Relaxed structures from a DFT study of the aqueous cleavage of the Si-Si bond of SiH(SiH3)2-SiH3 (a cluster model of silicon) by OH⁻; 3 further explicit waters

They can include metastable forms and fragments. Learned potentials proposed many of the starting structures.

The reactants' complex (17 H, 4 O and 4 Si atoms, charge -1, singlet), relaxed in B3LYP-D4 in a continuum of water:
25
pbc="F F F"
Si 0.193 2.094 1.245
Si -1.189 0.316 0.588
Si -1.55 0.394 -1.728
Si -3.254 0.531 1.68
O 0.252 -2.795 -1.585
O 2.793 0.622 -1.888
O 2.358 -0.943 1.942
O 2.342 -1.596 -0.586
H -0.513 3.376 0.983
H 0.503 2.02 2.697
H 1.471 2.108 0.487
H -0.569 -0.98 0.976
H -0.277 0.325 -2.489
H -2.223 1.679 -2.059
H -2.434 -0.718 -2.167
H -3.893 1.818 1.295
H -4.173 -0.577 1.307
H -3.081 0.519 3.158
H 0.143 -2.433 -2.476
H 2.498 1.328 -1.294
H 2.62 -0.239 -1.372
H 1.469 -1.139 2.27
H 2.337 -1.21 0.959
H 3.104 -2.176 -0.731
H 1.073 -2.322 -1.21

The products' complex (17 H, 4 O and 4 Si atoms, charge -1, singlet), relaxed in B3LYP-D4 in a continuum of water:
25
pbc="F F F"
Si 2.177 -1.233 0.806
Si 0.967 -0.447 -1.066
Si 1.118 1.91 -1.185
Si -0.266 1.526 2.728
O -1.526 -2.146 -3.274
O -1.397 -2.399 0.971
O -0.558 -0.984 -1.103
O -2.503 0.816 -1
H 2.395 -2.707 0.726
H 3.524 -0.595 0.876
H 1.497 -0.97 2.104
H 1.777 -0.918 -2.242
H 0.303 2.61 -0.155
H 2.529 2.365 -1.016
H 0.653 2.409 -2.512
H -0.329 0.841 4.044
H -1.001 2.813 2.811
H 1.149 1.791 2.378
H -1.15 -1.693 -2.462
H -1.819 -1.422 -3.845
H -1.085 -1.859 0.185
H -1.402 -1.77 1.707
H -0.891 0.668 1.695
H -2.401 1.249 -0.141
H -1.761 0.143 -1.029

An intermediate (17 H, 4 O and 4 Si atoms, charge -1, singlet), relaxed in B3LYP-D4 in a continuum of water:
25
pbc="F F F"
Si 0.651 1.597 -2.572
Si -0.522 0.007 -1.295
Si 0.327 -2.145 -1.696
Si -0.149 3.47 0.75
O 1.782 -0.968 1.641
O 0.096 -3.143 2.336
O -0.384 0.321 0.341
O -1.878 -1.245 2.037
H -0.013 2.927 -2.611
H 0.751 1.101 -3.975
H 2.032 1.769 -2.05
H -1.956 0.029 -1.71
H 0.008 -2.548 -3.093
H 1.804 -2.177 -1.529
H -0.269 -3.147 -0.772
H 1.095 4.149 0.194
H -1.192 4.347 0.07
H -0.167 4.139 2.119
H 1.085 -0.441 1.197
H 1.306 -1.782 1.911
H -0.67 -2.523 2.257
H 0.03 -3.713 1.555
H -0.326 1.348 0.561
H -1.378 -0.607 1.473
H -2.063 -0.767 2.859
